Relaxed point defects in LaVO4 (P21/c)

Each is one defect in a periodic cell, named by the atoms that it adds and removes. Nearby atoms may have rearranged, and its site needn't be the most stable one. Unless it was free, the lattice is the bulk crystal's, which may come from another functional.

La in place of one O atom (La13O47V12, charge +1, atomic moments summing to 1.9 μB), loosely relaxed in r2SCAN:
72
Lattice="-6.7238 7.2896 -0.0036 -1.8152 -7.2896 -6.8199 -4.9086 -7.2896 6.8163" pbc="T T T"
O -8.238 -1.237 -6.32
V -7.399 -2.459 -5.402
La -1.879 -6.298 -5.058
O -4.102 -7.462 -4.6
V -5.441 -6.263 -4.564
O -6.202 -2.016 -4.23
O -4.701 -4.804 -4.135
O -8.602 -1.166 -3.762
O -6.483 0.773 -3.621
O -6.744 -6.501 -3.473
V -3.287 -8.217 -2.695
O -3.989 -2.616 -2.68
O -2.23 -5.627 -2.636
O -9.024 -5.191 -2.465
O -4.283 -9.591 -2.231
V -3.153 -1.227 -2.146
La -6.692 -1.13 -1.998
O -6.806 3.59 -1.972
La -6.683 -8.446 -1.948
O -4.567 -7.058 -1.889
O -4.364 -0.045 -1.851
O -6.78 -10.929 -1.812
O -6.711 -3.589 -1.709
La -4.504 -4.72 -1.547
La -11.204 -4.624 -1.476
V -7.864 2.325 -1.474
La -4.483 2.379 -1.398
V -7.944 -4.707 -1.226
O -8.883 -1.03 -1.201
O -2.04 -1.477 -0.855
O -8.823 -8.815 -0.677
O -6.779 1.19 -0.741
O -7.112 -6.066 -0.582
O -2.22 -4.439 -0.251
O -8.978 -11.745 -0.141
O -8.988 -3.98 -0.06
O -4.394 -2.824 0.054
La -3.879 -7.953 0.194
O -4.494 4.185 0.284
O -6.201 -8.742 0.538
O -4.642 -5.809 0.782
O -6.634 -1.281 0.816
O -4.506 1.213 0.822
O -11.362 -5.226 0.902
La -2.174 -2.522 1.343
V -5.463 -2.447 1.312
V -5.63 -10.226 1.351
La -9.035 -9.894 1.548
O -9.192 -7.196 1.541
O -6.732 3.567 1.721
O -7.004 -11.206 1.779
O -6.454 -3.773 1.848
La -6.89 -6.227 1.923
O -9.081 0.082 1.861
La -6.896 1.132 1.933
V -10.26 -5.963 2.053
La -8.532 -2.601 2.066
O -10.881 -2.301 2.1
V -3.58 -5.871 2.284
O -4.406 -1.914 2.525
O -9.312 2.777 2.706
O -9.202 -4.807 2.779
O -6.978 -8.176 3.383
O -4.77 -6.535 3.351
O -7.108 -0.923 3.575
O -7.173 -5.386 4.259
O -9.151 -2.455 4.445
La -11.48 -1.174 4.84
V -8.141 -1.133 4.941
O -9.247 0.133 5.235
V -6.063 -4.899 5.46
O -5.047 -6.152 6.073

La in place of one O atom (La13O47V12, charge +3), loosely relaxed in r2SCAN:
72
Lattice="-6.7238 7.2896 -0.0036 -1.8152 -7.2896 -6.8199 -4.9086 -7.2896 6.8163" pbc="T T T"
O -6.144 -2.829 -6.493
O -8.003 -0.929 -6.113
V -7.372 -2.381 -5.377
O -4.335 -7.32 -5.085
La -2.254 -6.066 -4.828
V -5.501 -6.101 -4.727
O -6.667 1.012 -4.198
O -4.517 -4.809 -4.131
O -6.331 -1.954 -4.081
O -6.605 -6.504 -3.523
O -8.735 -0.683 -3.236
O -4.193 -9.673 -2.827
O -8.935 -5.207 -2.719
O -2.264 -5.178 -2.611
O -4.07 -2.496 -2.567
V -9.934 -1.147 -2.122
V -3.179 -1.097 -2.136
La -11.257 -4.548 -1.978
O -4.518 0.165 -2.044
O -6.828 -10.849 -1.918
La -6.587 -8.393 -1.938
La -6.697 -1.23 -1.761
O -4.35 -7.22 -1.728
O -6.635 3.675 -1.677
La -4.485 -4.746 -1.501
O -6.86 -3.638 -1.498
V -7.863 2.474 -1.381
V -7.981 -4.94 -1.326
La -4.265 2.674 -1.284
O -7.004 -6.233 -0.792
O -8.972 -1.74 -0.84
O -2.093 -1.309 -0.815
O -7.031 1.08 -0.816
O -9.041 -8.582 -0.749
O -6.416 -13.166 -0.6
O -2.246 -4.351 -0.172
O -9.254 -4.799 -0.138
O -8.765 -11.709 -0.004
O -11.32 -3.158 0.077
O -4.57 -2.87 0.101
La -10.697 -6.941 0.459
O -6.546 -8.545 0.642
O -4.676 -5.808 0.719
O -6.696 -1.235 0.743
O -4.736 1.582 0.793
V -5.591 -9.813 1.302
La -9.02 -2.639 1.445
V -5.674 -2.494 1.351
La -2.399 -2.474 1.38
La -8.869 -9.842 1.708
O -6.775 -3.773 1.727
O -9.136 -0.107 1.653
O -6.81 3.766 1.678
La -6.964 1.149 1.814
O -6.729 -10.979 1.855
O -8.988 -7.434 1.944
La -6.809 -6.25 1.911
V -3.565 -6.165 1.958
O -9.32 2.483 2.441
O -11.156 -2.026 2.473
O -4.565 -2.033 2.554
O -9.132 -4.771 2.799
V -9.898 -6.24 3.095
O -4.629 -6.481 3.26
O -6.897 -8.269 3.408
O -6.911 -0.849 3.418
O -9.061 -2.481 4.207
O -6.988 -5.581 4.456
V -8.082 -1.14 4.597
La -11.548 -1.205 4.743
O -9.228 0.146 4.912
V -5.884 -4.883 5.556

La in place of one O atom (La13O47V12, charge +5), loosely relaxed in r2SCAN:
72
Lattice="-6.7238 7.2896 -0.0036 -1.8152 -7.2896 -6.8199 -4.9086 -7.2896 6.8163" pbc="T T T"
O -8.338 -1.218 -6.242
V -7.399 -2.479 -5.495
O -4.28 -7.297 -5.254
La -2.087 -6.224 -5.292
V -5.451 -6.123 -4.771
O -6.365 -2.035 -4.207
O -4.539 -4.804 -4.128
O -9.106 -1.315 -3.755
O -6.625 -6.585 -3.605
O -6.559 0.678 -3.388
O -4.075 -2.468 -2.742
O -2.348 -5.968 -2.639
O -8.942 -5.458 -2.42
V -9.547 -0.405 -2.45
V -3.081 -1.166 -2.168
La -6.867 -8.527 -2.146
O -4.502 -7.605 -2.09
O -6.796 3.473 -2.015
O -6.736 -3.7 -1.775
La -6.312 -1.265 -1.824
O -6.553 -10.911 -1.731
La -4.506 -4.598 -1.684
O -4.235 0.016 -1.707
V -7.824 2.226 -1.522
La -4.481 2.457 -1.462
La -11.118 -4.946 -1.358
V -7.756 -4.999 -1.268
O -8.896 -1.05 -1.023
O -1.999 -1.63 -0.942
O -8.833 -8.959 -0.828
O -6.654 -6.254 -0.754
O -6.823 1.155 -0.69
O -2.239 -4.443 -0.426
O -4.632 -2.737 -0.11
O -8.614 -11.818 0.032
O -8.676 -4.545 0.088
La -4.273 -7.754 0.24
O -11.078 -3.046 0.216
O -4.426 4.326 0.163
O -6.454 -8.734 0.703
O -4.584 -5.485 0.848
O -6.676 -1.216 0.803
O -4.687 1.613 0.804
O -11.392 -5.773 0.883
V -5.555 -2.428 1.293
La -2.156 -2.431 1.288
V -5.571 -10.027 1.448
La -9.043 -9.856 1.51
O -6.752 3.568 1.608
O -9.181 -7.374 1.782
La -8.786 -2.679 1.806
O -9.286 0.262 1.751
O -6.622 -3.674 1.852
La -6.889 1.173 1.938
La -7.095 -6.039 1.996
O -6.7 -11.125 2.061
V -10.37 -6.199 2.188
V -3.565 -5.679 2.256
O -4.381 -2.023 2.47
O -11.188 -1.903 2.484
O -9.363 -4.875 2.711
O -9.272 2.853 2.826
O -6.887 -7.995 3.436
O -4.663 -6.242 3.391
O -7.201 -0.963 3.444
O -9.198 -2.568 4.244
O -7.164 -5.141 4.27
V -8.188 -1.289 4.811
La -11.461 -1.169 4.837
O -9.283 -0.038 5.19
V -5.929 -4.839 5.425
O -4.953 -6.173 5.942

La in place of one O atom (La13O47V12, charge +2, atomic moments summing to 2.7 μB), loosely relaxed in r2SCAN:
72
Lattice="-6.7238 7.2896 -0.0036 -1.8152 -7.2896 -6.8199 -4.9086 -7.2896 6.8163" pbc="T T T"
O -8.37 -1.214 -6.119
V -7.351 -2.457 -5.474
O -4.226 -7.329 -5.073
La -2.088 -6.234 -4.903
V -5.473 -6.145 -4.741
O -4.626 -4.787 -4.15
O -6.249 -2.007 -4.237
O -6.619 0.767 -3.727
O -6.636 -6.577 -3.561
O -8.746 -1.042 -3.334
O -4.074 -2.502 -2.703
O -2.307 -5.498 -2.552
O -4.25 -9.838 -2.466
O -8.945 -5.393 -2.431
V -3.116 -1.157 -2.257
La -6.672 -8.613 -2.132
V -9.941 -1.25 -2.142
La -6.487 -1.122 -1.997
O -6.753 3.598 -1.959
O -4.344 0.015 -1.906
O -4.389 -7.271 -1.829
O -6.735 -3.677 -1.674
La -4.45 -4.67 -1.588
La -11.158 -4.823 -1.483
La -4.47 2.466 -1.496
V -7.861 2.369 -1.443
V -7.81 -4.961 -1.22
O -1.999 -1.479 -0.994
O -8.733 -8.889 -0.812
O -6.857 1.119 -0.819
O -6.832 -6.288 -0.64
O -9.223 -1.523 -0.611
O -2.172 -4.373 -0.193
O -8.775 -11.682 -0.058
O -4.457 -2.743 -0.069
O -8.834 -4.422 0.047
O -4.444 4.363 0.132
O -6.048 -9.398 0.226
La -4.489 -7.726 0.534
O -6.589 -1.162 0.73
O -4.675 1.513 0.767
O -4.697 -5.457 0.862
O -11.486 -4.809 0.959
V -5.477 -2.381 1.232
La -2.127 -2.452 1.326
La -8.97 -9.78 1.512
O -9.15 -7.146 1.525
V -5.543 -10.516 1.561
O -6.666 3.595 1.719
La -8.641 -2.446 1.819
O -9.219 0.141 1.776
O -6.562 -3.588 1.858
La -6.964 1.181 1.916
V -10.311 -5.939 2.006
La -7.104 -5.915 2.061
O -7.032 -11.074 2.191
V -3.573 -5.734 2.293
O -11.034 -2.134 2.263
O -4.346 -1.955 2.43
O -9.093 2.728 2.695
O -9.173 -4.743 2.758
O -7.007 -8.154 3.2
O -4.706 -6.472 3.385
O -7.117 -0.902 3.461
O -9.114 -2.454 4.301
O -7.175 -5.493 4.393
La -11.415 -1.171 4.817
O -4.884 -3.795 4.851
V -8.093 -1.18 4.85
O -9.222 0.048 5.282
V -5.974 -4.96 5.504
O -4.937 -6.168 6.165

La in place of one O atom (La13O47V12, charge +4, atomic moments summing to 0.9 μB), loosely relaxed in r2SCAN:
72
Lattice="-6.7238 7.2896 -0.0036 -1.8152 -7.2896 -6.8199 -4.9086 -7.2896 6.8163" pbc="T T T"
O -6.139 -2.799 -6.459
O -8.03 -0.932 -6.093
V -7.374 -2.364 -5.334
O -4.344 -7.318 -5.084
La -2.276 -6.06 -4.818
V -5.502 -6.093 -4.72
O -6.63 1.032 -4.321
O -4.522 -4.794 -4.126
O -6.321 -1.938 -4.049
O -6.603 -6.497 -3.515
O -8.707 -0.655 -3.221
O -4.174 -9.658 -2.846
O -8.942 -5.246 -2.694
O -2.241 -5.152 -2.618
O -4.071 -2.472 -2.535
V -9.919 -1.136 -2.125
V -3.173 -1.089 -2.135
O -4.515 0.183 -2.071
La -11.237 -4.508 -2
O -6.837 -10.858 -1.924
La -6.576 -8.393 -1.937
O -4.342 -7.218 -1.726
La -6.712 -1.26 -1.718
O -6.606 3.683 -1.662
La -4.482 -4.763 -1.49
O -6.864 -3.668 -1.488
V -7.846 2.484 -1.381
V -7.988 -4.962 -1.305
La -4.222 2.719 -1.237
O -9.073 -8.572 -0.779
O -7.01 -6.249 -0.765
O -8.976 -1.754 -0.84
O -2.106 -1.324 -0.83
O -7.011 1.08 -0.848
O -6.367 -13.161 -0.584
O -2.228 -4.352 -0.166
O -9.265 -4.808 -0.11
O -8.741 -11.704 0.01
O -11.336 -3.129 0.052
O -4.586 -2.86 0.098
La -10.77 -6.973 0.348
O -6.596 -8.55 0.664
O -4.672 -5.811 0.714
O -6.694 -1.226 0.756
O -4.738 1.586 0.797
V -5.607 -9.81 1.289
La -9.038 -2.651 1.433
V -5.678 -2.489 1.361
La -2.405 -2.487 1.392
La -8.873 -9.847 1.696
O -6.793 -3.766 1.729
O -9.14 -0.125 1.653
O -6.797 3.774 1.721
La -6.97 1.149 1.808
O -6.735 -10.971 1.856
O -9.054 -7.354 1.897
La -6.796 -6.203 1.893
V -3.565 -6.18 1.957
O -9.319 2.469 2.437
O -11.178 -2.03 2.471
O -4.559 -2.05 2.561
O -9.082 -4.825 2.933
V -9.912 -6.276 3.1
O -4.651 -6.495 3.242
O -6.954 -8.251 3.408
O -6.88 -0.865 3.392
O -9.047 -2.5 4.169
O -6.954 -5.631 4.502
V -8.073 -1.152 4.539
La -11.529 -1.217 4.711
O -9.249 0.117 4.834
V -5.856 -4.897 5.574

La in place of one V atom (La13O48V11, charge -2), loosely relaxed in r2SCAN:
72
Lattice="-6.7238 7.2896 -0.0036 -1.8152 -7.2896 -6.8199 -4.9086 -7.2896 6.8163" pbc="T T T"
O -8.394 -1.18 -5.965
V -7.399 -2.454 -5.379
O -4.271 -7.35 -5.104
La -2.124 -6.202 -4.898
V -5.511 -6.199 -4.686
O -6.275 -1.993 -4.172
O -4.712 -4.849 -4.036
O -6.514 0.836 -3.604
O -6.646 -6.72 -3.535
O -8.68 -0.711 -3.09
O -10.442 -2.628 -2.925
O -8.924 -5.292 -2.567
O -2.286 -5.284 -2.584
O -4.061 -2.573 -2.591
V -3.105 -1.254 -2.078
V -9.831 -1.319 -1.954
La -6.542 -1.124 -1.884
O -6.762 3.68 -1.949
O -6.783 -11.014 -1.819
O -4.252 -7.304 -1.769
La -11.171 -4.614 -1.65
O -6.696 -3.609 -1.714
O -4.279 -0.02 -1.743
La -6.413 -8.524 -1.588
La -4.469 -4.818 -1.504
La -4.502 2.461 -1.506
V -7.853 2.444 -1.419
V -7.856 -4.825 -1.307
O -8.751 -8.753 -0.84
O -6.837 -6.105 -0.761
O -2.034 -1.604 -0.807
O -6.825 1.18 -0.835
O -8.656 -1.652 -0.724
O -4.568 -9.788 -0.555
O -8.932 -4.381 -0.068
O -2.127 -4.399 -0.127
O -4.396 -2.951 0.165
O -4.559 4.371 0.181
O -6.757 -8.467 0.801
O -4.647 -5.743 0.783
O -11.541 -5.333 0.799
O -6.401 -1.162 0.786
O -4.708 1.552 0.829
La -8.962 -9.776 1.431
V -5.47 -2.493 1.405
O -9.023 0.141 1.45
La -2.21 -2.508 1.492
La -5.369 -10.113 1.577
O -9.222 -7.104 1.609
La -8.689 -2.289 1.661
O -7.286 -11.228 1.763
La -6.859 -6.329 1.817
O -6.634 -3.707 1.779
O -6.719 3.595 1.815
La -6.91 1.156 1.893
V -3.567 -6.123 2.045
V -10.384 -5.894 1.991
O -9.36 2.502 2.584
O -9.595 -4.534 2.66
O -4.407 -2.102 2.672
O -10.65 -1.586 2.74
O -4.678 -6.394 3.333
O -7.257 -0.88 3.309
O -6.884 -8.214 3.483
O -7.251 -5.382 4.134
O -8.961 -2.573 4.461
V -8.094 -1.157 4.777
La -11.38 -1.086 4.898
O -9.237 0.08 5.193
V -6.152 -4.924 5.381
O -5.307 -6.24 6.09
O -7.287 -4.365 6.524

La in place of one V atom (La13O48V11, charge -1, atomic moments summing to 0.9 μB), loosely relaxed in r2SCAN:
72
Lattice="-6.7238 7.2896 -0.0036 -1.8152 -7.2896 -6.8199 -4.9086 -7.2896 6.8163" pbc="T T T"
O -8.412 -1.188 -5.986
V -7.414 -2.464 -5.393
O -4.264 -7.353 -5.099
La -2.107 -6.277 -4.879
V -5.484 -6.175 -4.7
O -6.282 -1.987 -4.202
O -4.63 -4.834 -4.084
O -6.515 0.815 -3.614
O -6.602 -6.668 -3.521
O -8.704 -0.763 -3.124
O -10.548 -2.606 -2.844
O -8.921 -5.305 -2.571
O -2.268 -5.289 -2.595
O -4.068 -2.552 -2.591
V -3.101 -1.244 -2.079
V -9.834 -1.31 -1.937
La -6.52 -1.128 -1.902
O -6.772 3.698 -1.94
O -6.738 -11.01 -1.768
O -4.262 0.004 -1.769
O -4.232 -7.294 -1.728
O -6.685 -3.626 -1.73
La -6.389 -8.523 -1.585
La -11.142 -4.626 -1.6
La -4.462 -4.812 -1.513
La -4.496 2.476 -1.519
V -7.848 2.446 -1.415
V -7.837 -4.849 -1.323
O -8.769 -8.771 -0.883
O -6.831 -6.128 -0.754
O -2.047 -1.595 -0.79
O -6.808 1.186 -0.847
O -8.62 -1.635 -0.739
O -4.529 -9.758 -0.404
O -8.916 -4.394 -0.083
O -2.128 -4.415 -0.12
O -4.383 -2.949 0.172
O -4.58 4.39 0.151
O -6.821 -8.497 0.806
O -4.659 -5.731 0.788
O -11.55 -5.321 0.822
O -6.411 -1.171 0.763
O -4.695 1.561 0.821
La -9.031 -9.694 1.375
V -5.468 -2.488 1.399
La -2.228 -2.515 1.521
O -9.055 0.112 1.51
O -9.229 -7.114 1.584
La -8.667 -2.344 1.562
O -7.285 -11.226 1.728
La -5.443 -10.113 1.67
La -6.863 -6.317 1.823
O -6.634 -3.709 1.76
O -6.726 3.593 1.825
La -6.892 1.143 1.884
V -3.565 -6.095 2.048
V -10.38 -5.896 1.993
O -9.364 2.522 2.611
O -9.559 -4.564 2.673
O -4.426 -2.083 2.674
O -10.696 -1.681 2.672
O -4.654 -6.47 3.319
O -7.251 -0.89 3.275
O -6.847 -8.224 3.497
O -7.207 -5.354 4.142
O -9.039 -2.519 4.403
V -8.106 -1.145 4.731
La -11.417 -1.079 4.985
O -9.246 0.093 5.162
V -6.138 -4.903 5.409
O -5.314 -6.237 6.118
O -7.286 -4.328 6.528

La in place of one V atom (La13O48V11, charge -3, atomic moments summing to 0.9 μB), loosely relaxed in r2SCAN:
72
Lattice="-6.7238 7.2896 -0.0036 -1.8152 -7.2896 -6.8199 -4.9086 -7.2896 6.8163" pbc="T T T"
O -8.312 -1.129 -6.027
V -7.352 -2.412 -5.407
O -4.305 -7.412 -5.112
La -2.159 -6.218 -4.863
V -5.501 -6.225 -4.686
O -6.21 -1.976 -4.201
O -4.62 -4.906 -4.06
O -6.558 0.848 -3.675
O -6.635 -6.706 -3.514
O -8.719 -0.772 -3.148
O -10.441 -2.736 -2.96
O -2.29 -5.306 -2.562
O -8.888 -5.315 -2.51
O -4.034 -2.631 -2.536
V -9.896 -1.397 -1.952
V -3.132 -1.274 -2.046
O -6.81 3.768 -2.007
La -6.611 -1.096 -1.946
O -6.839 -10.974 -1.758
O -4.317 -7.316 -1.838
La -11.252 -4.672 -1.8
O -4.311 -0.034 -1.768
O -6.671 -3.618 -1.695
La -6.46 -8.482 -1.573
La -4.525 2.49 -1.497
La -4.465 -4.924 -1.446
V -7.839 2.489 -1.447
V -7.848 -4.806 -1.255
O -6.756 1.253 -0.906
O -8.825 -8.789 -0.823
O -8.628 -1.658 -0.766
O -2.071 -1.571 -0.753
O -6.832 -6.09 -0.685
O -4.57 -9.735 -0.589
O -2.089 -4.405 -0.125
O -8.917 -4.328 -0.027
O -4.352 -3.093 0.248
O -4.528 4.373 0.16
O -11.557 -5.331 0.725
O -6.785 -8.517 0.827
O -4.602 -5.994 0.84
O -6.323 -1.209 0.76
O -4.684 1.561 0.831
O -8.801 0.079 1.308
V -5.44 -2.539 1.43
La -8.886 -9.779 1.452
La -2.208 -2.604 1.537
La -5.291 -10.083 1.559
O -9.182 -6.979 1.634
La -8.611 -2.224 1.558
O -7.179 -11.193 1.796
O -6.638 -3.724 1.805
O -6.679 3.646 1.799
La -6.795 -6.322 1.902
V -10.418 -5.822 1.947
La -6.946 1.202 1.929
V -3.576 -6.496 2.116
O -9.802 -4.364 2.62
O -10.657 -1.107 2.553
O -9.254 2.217 2.629
O -4.402 -2.141 2.716
O -7.222 -0.896 3.344
O -6.894 -8.229 3.519
O -4.761 -6.214 3.543
O -7.355 -5.331 4.146
O -9.094 -2.506 4.376
V -8.129 -1.167 4.764
La -11.454 -0.942 4.923
O -9.246 0.095 5.174
V -6.177 -4.926 5.365
O -5.398 -6.232 6.173
O -7.282 -4.345 6.527

V in place of one O atom (La12O47V13, charge +1, atomic moments summing to 3.6 μB), loosely relaxed in r2SCAN:
72
Lattice="-6.7238 7.2896 -0.0036 -1.8152 -7.2896 -6.8199 -4.9086 -7.2896 6.8163" pbc="T T T"
O -8.416 -1.154 -6.057
V -7.451 -2.444 -5.453
O -4.247 -7.307 -5.208
La -2.02 -6.11 -4.939
V -5.413 -6.118 -4.787
O -4.475 -4.806 -4.183
O -6.38 -2.033 -4.185
O -6.472 -6.573 -3.532
O -6.497 0.789 -3.545
O -8.745 -0.668 -3.329
O -4.239 -9.777 -2.714
O -4.11 -2.527 -2.679
O -8.935 -5.225 -2.595
O -2.223 -5.163 -2.629
V -9.884 -1.251 -2.181
V -3.158 -1.198 -2.153
La -6.624 -8.492 -1.967
La -6.621 -1.066 -1.884
O -4.329 0.014 -1.77
O -6.699 -10.926 -1.734
O -6.714 -3.553 -1.706
La -4.447 -4.691 -1.591
O -6.682 3.683 -1.648
La -11.145 -4.681 -1.456
La -4.454 2.486 -1.495
V -7.825 -4.828 -1.354
V -7.867 2.471 -1.342
O -2.075 -1.572 -0.886
O -8.728 -8.824 -0.767
O -6.819 -6.125 -0.849
O -6.94 1.14 -0.754
O -8.997 -1.267 -0.638
O -9.012 -11.722 -0.168
O -8.885 -4.444 -0.07
O -2.258 -4.394 -0.127
O -4.477 -2.899 0.074
O -4.516 4.424 0.149
V -4.022 -7.903 0.229
O -11.035 -2.687 0.182
O -5.982 -8.202 0.635
O -4.528 -5.906 0.629
O -11.408 -5.561 0.824
O -6.606 -1.208 0.772
O -4.729 1.587 0.814
V -5.578 -2.482 1.304
La -2.266 -2.483 1.449
La -9.118 -9.849 1.504
V -5.557 -9.779 1.518
O -6.909 -10.889 1.572
O -9.182 -7.322 1.612
O -6.654 -3.768 1.73
La -8.889 -2.648 1.662
O -9.328 -0.141 1.73
O -6.784 3.604 1.726
La -6.95 -6.205 1.832
La -6.906 1.135 1.908
V -10.316 -6.088 2.043
V -3.592 -6.038 2.115
O -4.515 -2.017 2.543
O -9.264 2.489 2.619
O -9.312 -4.837 2.676
O -11.14 -2.152 2.768
O -4.741 -6.403 3.295
O -6.984 -8.141 3.373
O -7.016 -0.769 3.52
O -7.129 -5.319 4.197
O -8.93 -2.544 4.262
V -8.055 -1.175 4.812
La -11.459 -1.12 4.953
O -9.231 0.048 5.14
V -6.06 -4.867 5.45
O -5.113 -6.159 6.072

V in place of one O atom (La12O47V13, charge +3, atomic moments summing to 3.7 μB), loosely relaxed in r2SCAN:
72
Lattice="-6.7238 7.2896 -0.0036 -1.8152 -7.2896 -6.8199 -4.9086 -7.2896 6.8163" pbc="T T T"
O -8.423 -1.185 -6.097
V -7.463 -2.469 -5.438
O -4.122 -7.313 -5.089
La -1.914 -6.186 -5.027
V -5.355 -6.137 -4.763
O -6.273 -2.049 -4.273
O -4.471 -4.783 -4.178
O -6.514 -6.526 -3.557
O -6.486 0.795 -3.532
O -8.751 -1.176 -3.35
O -9.047 -5.26 -2.584
O -4.054 -2.576 -2.625
O -2.371 -5.846 -2.489
V -3.062 -1.265 -2.25
V -9.565 -0.393 -2.081
O -6.87 3.562 -2.092
La -6.675 -8.555 -2.002
La -6.374 -1.189 -1.964
O -4.237 -0.063 -1.883
O -6.757 -3.549 -1.839
O -4.589 -7.256 -1.699
La -4.482 2.416 -1.575
La -4.672 -4.838 -1.545
La -11.299 -4.721 -1.486
V -7.842 2.299 -1.461
V -7.974 -4.709 -1.37
O -4.742 -9.76 -1
O -2.037 -1.539 -0.927
O -8.823 -8.923 -0.823
O -6.737 1.189 -0.776
O -6.986 -5.951 -0.699
O -9.14 -1.015 -0.456
O -2.098 -4.422 -0.222
O -9.025 -4.079 -0.192
V -4.347 -8.285 0.023
O -4.394 -2.997 0.068
O -4.661 4.355 0.074
O -6.315 -8.319 0.601
O -4.5 -6.133 0.731
O -6.475 -1.271 0.699
O -11.314 -5.643 0.795
O -4.577 1.529 0.76
V -5.426 -2.504 1.318
La -9.158 -9.913 1.373
La -2.183 -2.468 1.358
O -6.867 -10.976 1.713
O -9.12 -7.368 1.711
La -8.612 -2.46 1.668
La -6.897 -6.204 1.83
O -6.499 -3.77 1.783
O -10.907 -1.964 1.829
O -6.769 3.585 1.759
V -5.923 -9.548 1.886
La -6.787 1.127 1.918
O -8.972 0.093 2.019
V -10.248 -6.098 2.057
V -3.519 -6.066 2.179
O -4.309 -1.982 2.512
O -9.238 -4.814 2.586
O -2.808 -4.573 2.636
O -6.735 -8.47 3.243
O -4.63 -6.545 3.388
O -7.008 -0.944 3.451
O -7.184 -5.65 4.196
O -9.154 -2.478 4.214
O -5.085 -3.763 4.774
V -8.098 -1.214 4.753
La -11.339 -1.142 5.026
O -9.195 0.019 5.197
V -6.098 -4.998 5.353
O -5.022 -6.141 6.103
O -7.21 -4.432 6.526

V in place of one O atom (La12O47V13, charge +5, atomic moments summing to 1.9 μB), loosely relaxed in r2SCAN:
72
Lattice="-6.7238 7.2896 -0.0036 -1.8152 -7.2896 -6.8199 -4.9086 -7.2896 6.8163" pbc="T T T"
O -8.4 -1.188 -6.07
V -7.45 -2.504 -5.446
La -1.968 -6.005 -5.295
O -4.023 -7.316 -4.567
V -5.378 -6.151 -4.621
O -6.401 -2.093 -4.163
O -4.594 -4.718 -4.117
O -6.621 0.666 -3.595
O -6.605 -6.448 -3.477
O -9.243 -1.801 -3.392
O -2.32 -5.946 -2.77
V -3.053 -7.689 -2.678
O -4.143 -2.513 -2.607
O -8.998 -5.304 -2.532
V -3.162 -1.191 -2.113
La -6.828 -8.396 -1.961
O -6.832 3.453 -2.016
La -6.492 -1.188 -1.86
O -4.601 -7.433 -1.756
O -4.338 0.021 -1.799
O -6.57 -10.839 -1.691
O -6.75 -3.571 -1.69
La -4.61 -4.685 -1.576
V -7.869 2.194 -1.562
La -11.15 -4.879 -1.472
La -4.478 2.431 -1.426
V -7.893 -4.819 -1.304
O -9.024 -0.7 -1.003
O -2.081 -1.494 -0.81
O -8.84 -8.885 -0.749
O -6.91 -6.089 -0.703
O -6.812 1.143 -0.72
O -2.259 -4.462 -0.467
V -3.873 -7.869 -0.056
O -8.714 -11.834 0.02
O -8.921 -4.343 -0.04
O -4.445 -2.958 0.145
O -10.812 -2.486 0.132
O -4.486 4.345 0.186
O -4.435 -6.047 0.547
O -6.01 -8.215 0.692
O -11.336 -5.536 0.805
O -6.59 -1.29 0.793
O -4.508 1.322 0.808
V -5.438 -9.695 1.362
V -5.492 -2.487 1.396
La -2.177 -2.538 1.352
O -6.697 -10.822 1.597
La -9.108 -9.842 1.558
O -9.361 -0.255 1.589
O -6.756 3.478 1.551
O -9.205 -7.355 1.661
O -6.552 -3.778 1.849
La -8.759 -2.7 1.847
La -6.998 -6.187 1.929
La -6.843 1.08 1.884
V -10.343 -6.142 2.093
V -3.563 -6.135 2.067
O -9.272 2.434 2.546
O -4.372 -1.981 2.601
O -9.328 -4.911 2.746
O -11.2 -2.147 2.699
O -4.73 -6.465 3.223
O -6.981 -8.139 3.433
O -7.17 -0.922 3.498
O -7.125 -5.167 4.255
O -9.128 -2.585 4.32
V -8.18 -1.257 4.847
La -11.515 -1.197 4.925
O -9.313 -0.001 5.143
V -5.961 -4.783 5.434
O -4.943 -6.111 5.894

V in place of one O atom (La12O47V13, charge +7), loosely relaxed in r2SCAN:
72
Lattice="-6.7238 7.2896 -0.0036 -1.8152 -7.2896 -6.8199 -4.9086 -7.2896 6.8163" pbc="T T T"
O -6.133 -3.047 -6.426
O -8.113 -1.12 -6.252
V -7.258 -2.509 -5.308
O -4.293 -7.289 -5.061
O -8.478 -3.579 -4.87
V -5.517 -6.115 -4.716
La -2.413 -5.91 -4.489
O -4.54 -4.785 -4.136
O -6.258 -1.822 -4.139
O -6.587 -6.545 -3.482
O -8.561 -0.549 -3.137
O -4.011 -9.641 -2.849
O -4.217 -2.529 -2.556
O -8.941 -5.286 -2.481
O -2.289 -4.966 -2.437
V -3.201 -1.248 -2.057
V -9.769 -1.134 -2.065
O -6.818 -10.942 -1.874
La -6.455 -8.422 -1.912
La -11.182 -4.46 -1.935
O -4.212 -7.229 -1.666
La -6.497 -1.25 -1.719
O -4.32 0.001 -1.701
O -6.807 -3.69 -1.582
O -6.594 3.625 -1.517
La -4.536 -4.783 -1.434
La -4.446 2.419 -1.374
O -10.942 -7.209 -1.161
V -7.913 -4.911 -1.199
V -7.814 2.43 -1.21
O -2.008 -1.639 -0.877
O -6.851 1.048 -0.948
O -8.725 -9.065 -0.791
O -8.828 -1.8 -0.8
O -6.927 -6.186 -0.733
O -4.722 -10.192 -0.206
O -8.836 -11.788 -0.069
V -12.15 -7.042 0.036
O -4.512 -2.859 0.121
O -9.192 -4.674 0.164
O -8.733 2.714 0.167
O -6.577 -8.434 0.715
O -4.637 -5.718 0.837
O -4.772 1.542 0.835
O -6.612 -1.217 0.875
V -5.617 -9.766 1.162
O -11.652 -6.022 1.351
V -5.608 -2.527 1.394
La -2.353 -2.473 1.447
V -9.862 -5.656 1.497
O -9.054 -7.097 1.585
La -8.825 -2.363 1.574
O -9.064 0.003 1.645
O -6.755 -10.95 1.695
La -8.897 -9.748 1.65
O -6.782 -3.774 1.706
La -6.916 1.181 1.911
La -6.662 -6.242 1.981
V -3.49 -6.088 2.037
O -11.141 -2.099 2.339
O -4.53 -2.122 2.642
O -9.275 2.535 2.605
O -9.558 -4.752 2.835
O -7.077 -8.256 3.393
O -4.496 -6.544 3.357
O -7.073 -0.788 3.593
O -7.138 -5.373 4.268
O -9.114 -2.426 4.327
La -11.657 -1.506 4.494
V -8.011 -1.259 4.886
V -6.048 -4.874 5.448
O -4.838 -6.17 6.095
